Relaxed structures: amorphous Ca40Si40Al20 oxide

A learned potential made each cell by melting and quenching, and DFT then relaxed it at 0 K.

A cell of the glass, with its volume free (Al8Ca16O60Si16), relaxed in r2SCAN+rVV10:
100
Lattice="10.9758 0 0 0 10.9758 0 0 0 10.9758" pbc="T T T"
O 7.219 4.799 0.189
O 4.739 4.286 0.279
O 9.972 5.818 0.269
O 3.531 6.663 0.426
Si 6.214 3.535 0.452
O 3.152 10.074 0.638
Ca 0.333 2.098 0.716
O 9.263 3.008 0.695
Al 1.458 9.527 0.65
Al 8.799 4.657 0.944
O 3.002 1.776 1.049
O 5.694 10.948 1.015
Ca 1.323 5.72 1.171
Si 7.152 10.343 1.157
Si 4.349 5.514 1.277
O 1.322 8.065 1.562
Si 2.794 0.332 1.746
Ca 4.665 8.643 1.672
O 1.155 10.96 1.682
O 8.27 0.206 1.933
O 6.264 2.932 1.95
O 5.597 6.226 2.028
O 0.556 3.994 2.212
O 3.307 4.89 2.332
O 9.361 8.139 2.336
O 6.835 9.071 2.295
Ca 8.469 2.399 2.695
O 8.393 4.853 2.658
Ca 4.157 2.756 2.838
O 3.634 0.232 3.12
O 10.762 1.737 3.146
Al 6.803 5.526 3.161
Si 1.622 8.03 3.199
Si 8.043 8.366 3.236
Ca 10.272 10.486 3.338
O 3.267 7.968 3.429
Si 0.582 3.075 3.508
O 1.068 6.547 3.603
O 7.509 6.982 3.885
Ca 9.869 6.165 3.995
O 1.077 9.286 4.001
Ca 6.66 10.964 3.961
O 2.107 2.867 4.13
O 5.9 4.514 4.273
Ca 3.076 5.798 4.346
O 8.312 9.421 4.438
O 8.367 1.321 4.658
O 10.703 3.83 4.746
Ca 3.354 9.812 4.953
O 5.495 10.301 5.641
Al 2.438 2.156 5.722
O 1.917 0.503 5.857
O 10.298 10.869 5.945
O 4.135 2.259 6.016
Al 5.715 4.613 5.981
Si 9.017 0.998 6.072
O 9.968 7.227 6.154
Si 10.807 3.468 6.349
O 4.008 5.172 6.281
O 3.661 7.932 6.627
O 6.369 6.121 6.727
Si 0.792 10.682 6.692
O 9.715 2.33 6.771
O 1.352 3.088 6.752
Ca 8.519 8.817 6.762
O 1.372 9.159 6.778
O 7.903 0.329 7.023
O 10.51 4.862 7.049
Al 4.73 6.597 7.092
O 6.09 3.41 7.233
O 1.456 6.611 7.21
Al 6.213 10.696 7.154
Si 10.779 6.443 7.257
Si 4.843 2.361 7.512
Si 2.274 8.028 7.492
O 5.338 0.901 8.054
O 0.708 0.185 8.223
O 6.524 9.294 8.165
Ca 2.579 4.541 8.333
O 9.56 9.546 8.595
O 3.797 2.79 8.651
O 4.474 6.178 8.77
O 10.417 6.629 8.849
Ca 6.988 5.262 8.865
O 2.6 8.187 9.059
O 9.124 4.331 9.207
Si 10.607 10.518 9.312
O 7.611 7.328 9.518
Ca 8.541 2.195 9.623
Si 6.735 8.657 9.64
Si 10.364 5.194 9.731
O 0.882 4.602 9.923
Al 3.952 7.411 9.86
O 10.157 0.822 10.159
O 6.386 2.47 10.246
Ca 4.542 1.135 10.298
O 5.271 8.451 10.337
O 0.358 9.461 10.346
Ca 9.482 8.058 10.668
O 7.607 9.606 10.727

A cell of the glass, with its volume free (Al8Ca16O60Si16), relaxed in r2SCAN+rVV10:
100
Lattice="11.0433 0 0 0 11.0433 0 0 0 11.0433" pbc="T T T"
O 2.142 8.525 0.11
Ca 7.391 9.406 0.056
O 2.647 0.278 0.3
O 1.714 5.909 0.396
Si 7.874 6.127 0.421
Si 1.092 7.349 0.661
Al 3.296 9.76 0.693
Al 1.58 1.568 0.793
O 0.031 0.847 1.193
O 8.533 7.384 1.202
O 7.422 4.9 1.298
O 4.698 6.582 1.458
O 9.594 9.797 1.602
Ca 7.513 2.643 1.775
O 2.597 2.435 1.943
Ca 3.085 5 1.974
O 6.387 9.808 1.989
O 0.505 7.837 2.102
Al 9.79 8.127 2.15
O 4.926 3.431 2.234
Si 10.067 0.207 2.287
O 4.85 0.86 2.36
O 3.648 9.628 2.426
O 8.719 0.946 2.732
Si 4.009 2.231 2.763
Si 5.113 10.297 2.826
Ca 6.005 5.343 3.063
O 10.926 10.875 3.64
O 9.78 4.349 3.658
O 1.49 5.672 3.765
O 9.147 8.082 3.775
Ca 7.803 9.964 3.792
O 7.254 3.391 3.931
O 4.065 5.885 3.856
Ca 1.718 9.503 4.027
O 3.649 2.163 4.329
O 5.558 10.142 4.374
Si 8.437 4.287 4.568
Al 0.071 5.007 4.561
O 7.842 5.863 4.571
Si 2.755 6.232 4.658
Si 8.851 7.097 5.049
O 2.568 7.792 5.128
O 10.278 6.373 5.443
Al 10.461 10.949 5.371
O 0.674 3.779 5.59
O 3.143 10.888 5.632
O 8.736 10.947 5.627
Si 3.65 1.385 5.749
Ca 7.512 1.798 5.655
Ca 4.443 8.947 5.962
O 0.31 9.574 5.97
O 8.661 3.733 6.075
O 2.76 5.392 6.06
O 0.165 1.231 6.23
O 8.088 7.93 6.186
O 5.156 1.604 6.383
Si 0.959 2.586 6.557
O 2.542 2.127 6.731
O 4.863 6.924 6.915
Ca 0.568 7.537 6.957
Si 3.622 5.998 7.287
Ca 1.692 10.649 7.511
Ca 8.433 9.787 7.625
O 7.442 1.435 8.034
Al 5.7 1.576 8.049
Ca 6.853 7.065 8.033
O 0.51 3.096 8.092
Ca 8.957 4.15 8.228
O 3.992 4.684 8.171
O 2.408 6.677 8.166
O 3.628 9.277 8.266
O 6.711 4.832 8.482
O 10.798 5.85 8.593
O 6.331 9.227 8.584
O 1.097 8.85 8.743
O 4.828 0.344 8.843
O 9.019 7.883 8.845
O 0.535 0.621 9.124
Si 5.314 4.333 9.082
Si 4.924 9.804 9.106
O 5.196 2.749 9.221
Al 2.641 8.101 9.22
Si 0.137 2.122 9.402
Ca 1.682 4.805 9.388
O 9.58 2.381 9.63
Si 9.929 6.79 9.563
Al 8.218 1.189 9.665
O 8.824 10.604 9.709
O 4.158 7.349 9.904
O 8.937 5.673 10.292
Ca 10.882 9.954 10.329
O 4.898 4.919 10.546
O 1.116 2.757 10.568
O 6.627 6.916 10.65
O 10.8 7.538 10.755
O 4.785 9.778 10.752
Ca 4.885 1.302 10.969
O 7.094 1.387 10.971
Si 5.02 6.519 10.963

A cell of the glass, with its volume free (Al8Ca16O60Si16), relaxed in r2SCAN+rVV10:
100
Lattice="11.1097 0 0 0 11.1097 0 0 0 11.1097" pbc="T T T"
O 8.246 7.548 0.155
Al 1.878 11.054 0.241
O 8.696 0.799 0.373
Ca 6.42 1.276 0.732
Ca 4.329 8.299 0.653
O 4.903 10.644 0.72
Ca 10.657 4.129 0.962
O 0.453 10.35 0.995
Ca 5.592 4.793 1.464
O 3.293 5.18 1.537
O 8.33 5.208 1.514
Si 8.606 6.807 1.541
O 10.268 6.955 1.541
O 2.694 0.58 1.717
O 5.643 6.985 1.677
Si 9.173 1.244 1.894
O 10.552 2.089 1.867
Si 4.035 10.808 2.082
O 7.844 1.916 2.53
O 3.643 9.352 2.597
O 1.112 4.341 2.722
O 1.72 6.93 2.728
Al 0.01 10.412 2.689
O 9.41 10.933 2.712
Si 2.301 5.407 2.803
O 5 0.628 3.038
Al 0.041 7.245 3.017
O 7.999 7.367 2.997
Ca 1.6 2.187 3.08
Al 6.239 7.019 3.274
O 10.967 8.878 3.503
O 4.14 3.013 3.614
O 6.019 5.255 3.667
O 0.766 0.287 3.93
Ca 8.273 4.896 4.002
O 3.212 5.464 4.181
Si 4.638 1.597 4.295
O 10.379 6.253 4.254
Ca 3.165 7.984 4.273
Ca 8.886 9.301 4.393
Al 4.662 4.486 4.465
O 5.554 7.919 4.612
Ca 7.884 1.223 4.776
O 9.24 3.206 4.898
O 6.823 10.264 4.968
O 3.283 1.018 5.053
O 5.811 1.896 5.324
Si 0.169 0.558 5.432
O 0.38 2.175 5.612
O 9.813 11.075 5.614
Si 11.068 6.209 5.732
Si 6.331 8.922 5.679
O 2.915 9.469 5.76
O 1.39 6.941 5.882
Si 10.394 3.32 5.987
O 0.287 4.638 6.047
O 7.397 5.485 6.123
O 7.767 8.231 6.091
O 4.729 4.371 6.193
Si 2.898 10.984 6.226
O 1.241 11.099 6.541
O 10.037 6.895 6.773
Ca 2.682 5.155 6.898
Al 8.279 6.776 6.922
Ca 0.918 8.81 7.061
O 5.436 8.975 7.061
Al 5.991 5.26 7.177
Ca 4.645 2.314 7.346
O 9.692 3.33 7.434
O 3.744 0.27 7.512
O 4.728 6.475 7.606
Si 4.617 8.007 8.105
O 2.967 8.252 8.24
O 2.669 3.267 8.256
O 6.201 4.089 8.489
O 7.575 6.707 8.491
Si 9.909 2.784 8.945
O 8.886 1.526 9.005
O 0.313 2.256 9.052
O 0.636 8.217 9.279
Si 1.826 2.649 9.507
Ca 7.368 8.698 9.5
O 4.966 2.044 9.633
O 5.128 8.462 9.566
O 9.263 10.016 9.62
Ca 4.554 10.938 9.556
Si 2.169 8.202 9.705
Si 8.475 0.267 9.928
Si 5.513 3.52 9.862
O 6.895 11.035 9.86
O 9.647 3.924 10.044
Ca 7.911 5.249 10.125
O 2.272 1.23 10.219
O 4.479 4.678 10.373
O 2.639 6.867 10.522
O 1.694 3.904 10.629
O 2.583 9.556 10.554
Al 2.908 5.15 10.925
Ca 10.376 8.73 10.963
O 6.613 3.486 11.058

A cell of the glass, with its volume free (Al8Ca16O60Si16), relaxed in r2SCAN+rVV10:
100
Lattice="10.9508 0 0 0 10.9508 0 0 0 10.9508" pbc="T T T"
O 3.339 1.328 0.29
Al 4.984 1.924 0.354
Al 10.604 2.535 0.384
Ca 1.763 7.253 0.598
O 5.477 5.724 0.74
O 6.747 8.902 0.736
O 0.982 3.474 1.005
O 2.927 5.212 1.016
O 0.707 10.347 1.152
Si 4.225 5.844 1.724
O 8.724 7.453 1.733
O 8.855 10.091 1.724
O 9.948 1.867 1.861
O 5.437 2.562 1.937
O 3.697 7.372 1.95
Si 7.814 8.846 1.891
O 0.174 6.313 2.042
O 4.173 9.957 2.076
Ca 7.786 2.649 2.189
Ca 2.44 0.519 2.431
Al 10.475 10.09 2.424
Si 9.965 7.106 2.801
Ca 1.443 4.48 2.971
O 4.495 4.929 3.049
Si 3.668 8.725 2.977
O 3.01 2.696 3.072
Si 4.494 3.247 3.082
O 7.574 4.536 3.147
O 10.454 8.564 3.319
O 7.19 9.009 3.414
Al 10.188 1.679 3.584
O 2.253 9.137 3.559
O 0.107 0.171 3.723
O 9.308 6.326 4.075
O 4.665 8.084 4.093
O 8.571 1.64 4.222
O 0.243 2.959 4.311
Si 7.855 5.55 4.315
O 5.264 2.984 4.49
O 6.608 6.663 4.519
Si 6.232 8.245 4.494
O 2.381 5.756 4.758
Ca 0.715 9.301 5.2
Ca 7.883 10.68 5.262
Ca 4.531 5.806 5.597
O 6.117 9.252 5.729
O 3.848 0.989 5.762
Si 5.036 2.111 5.826
O 7.963 4.985 5.815
Si 0.417 3.19 5.896
O 8.491 8.268 6.017
Ca 8.125 2.874 6.178
O 0.282 4.841 6.176
Si 1.635 5.857 6.172
O 6.408 1.394 6.25
O 1.784 2.812 6.645
O 0.974 7.28 6.585
Ca 9.462 6.391 6.739
O 10.238 2.509 6.81
O 9.908 10.199 6.78
O 2.007 10.338 6.901
O 4.677 3.252 6.969
Si 3.349 0.236 7.152
O 4.556 7.566 7.246
O 2.651 5.205 7.293
Si 8.832 9.1 7.361
Al 5.813 9.153 7.472
Al 3.076 3.437 7.723
O 7.479 9.995 7.815
O 4.606 10.407 7.835
Ca 0.059 0.683 7.986
O 3.172 1.464 8.268
Ca 1.835 8.477 8.359
Ca 5.937 1.636 8.541
O 7.73 2.897 8.466
O 9.252 8.065 8.525
Ca 0.365 4.068 8.555
O 9.372 5.038 8.645
Si 4.691 7.292 8.864
O 5.019 5.709 9.105
O 5.909 8.362 9.13
Si 8.396 3.989 9.424
O 2.577 3.49 9.46
O 1.689 10.675 9.668
O 0.522 2.051 9.835
O 3.447 7.792 9.795
Al 2.268 1.531 9.857
O 9.995 10.707 9.92
O 7.351 5.033 10.145
O 0.89 5.641 10.108
Ca 7.86 10.179 10.166
O 5.306 3.351 10.278
Si 5.756 4.905 10.306
Ca 9.762 6.725 10.269
O 0.447 8.464 10.285
Si 0.399 10.076 10.51
O 6.027 0.693 10.6
O 9.175 3.331 10.694
Al 1.904 4.406 10.818
Ca 4.773 9.655 10.885

A cell of the glass, with its volume free (Al8Ca16O60Si16), relaxed in r2SCAN+rVV10:
100
Lattice="11.1217 0 0 0 11.1217 0 0 0 11.1217" pbc="T T T"
O 4.945 7.506 0.047
Si 5.016 9.144 0.025
O 7.663 0.754 0.228
O 3.914 5.214 0.32
Ca 1.5 9.498 0.347
O 0.718 7.054 0.365
Si 5.251 6.02 0.674
O 3.71 9.691 0.722
O 6.37 9.555 0.856
Ca 9.264 7.811 1.143
O 6.65 2.91 1.299
Ca 8.553 4.662 1.305
Si 6.98 10.966 1.374
O 3.9 2.647 1.459
O 0.904 4.446 1.583
Si 0.696 6.107 1.658
O 10.758 9.176 1.95
O 5.635 0.628 1.972
Si 5.328 2.257 2.058
O 1.735 11.048 2.056
O 5.352 5.941 2.324
O 10.445 6.243 2.522
O 7.556 7.298 2.467
O 8.008 10.641 2.538
Ca 3.516 4.566 2.608
O 2.071 6.566 2.551
O 9.484 3.298 2.802
Ca 3.811 10.491 2.829
Al 0.154 3.662 3.208
Si 6.653 6.284 3.342
Si 1.173 0.491 3.435
O 0.448 1.919 3.428
O 7.477 4.894 3.471
Si 10.767 9.171 3.539
Ca 9.236 1.059 3.593
O 5.305 2.64 3.628
Si 2.26 7.489 3.877
O 3.494 8.471 3.861
O 1.802 4.126 3.989
Ca 7.364 9.009 3.955
O 11.02 10.709 4.056
O 0.867 8.254 4.174
Al 8.751 4.04 4.37
O 9.541 8.541 4.393
O 2.412 0.304 4.475
O 6.153 6.969 4.722
O 10.518 4.308 4.751
Ca 10.446 6.528 4.927
O 4.031 4.51 5.149
O 8.356 2.446 5.166
O 2.314 6.461 5.194
O 5.663 10.13 5.242
Al 4.811 2.907 5.26
Si 2.43 4.797 5.3
O 8.241 10.648 5.491
O 8.422 5.081 5.912
Ca 4.232 8.616 5.988
Al 2.583 0.607 6.189
O 3.883 1.787 6.197
Si 6.818 10.664 6.233
O 6.177 3.356 6.354
Si 7.477 2.369 6.54
Ca 10.86 2.972 6.541
O 1.692 4.304 6.646
Ca 5.826 5.607 6.689
Ca 9.495 9.202 6.773
O 6.587 1.018 6.853
O 1.152 1.276 6.933
O 2.814 10.164 7.097
O 9.72 6.958 7.19
Si 8.913 5.563 7.375
O 6.987 9.611 7.51
O 0.282 9.331 7.629
O 8.511 2.528 7.74
O 5.237 7.618 7.814
O 4.147 4.717 8.051
Ca 4.801 2.396 8.244
Al 2.501 4.176 8.21
O 9.98 4.601 8.194
O 7.56 5.602 8.289
Si 1.705 9.657 8.28
Si 6.203 8.661 8.609
Al 1.221 1.386 8.698
O 2.569 2.542 8.964
O 10.926 2.255 9.144
Al 9.453 3.125 9.102
O 2.169 8.365 9.158
Ca 0.071 6.583 9.325
O 1.76 5.159 9.414
Ca 3.54 6.599 9.415
O 1.546 10.912 9.377
O 7.338 7.998 9.534
O 5.24 9.571 9.584
O 6.042 2.273 9.898
Al 7.682 6.323 9.893
O 8.516 3.164 10.583
O 9.229 6.23 10.658
Si 7.184 2.284 10.952
Ca 2.37 3.566 11.048
O 6.635 5.57 11.104
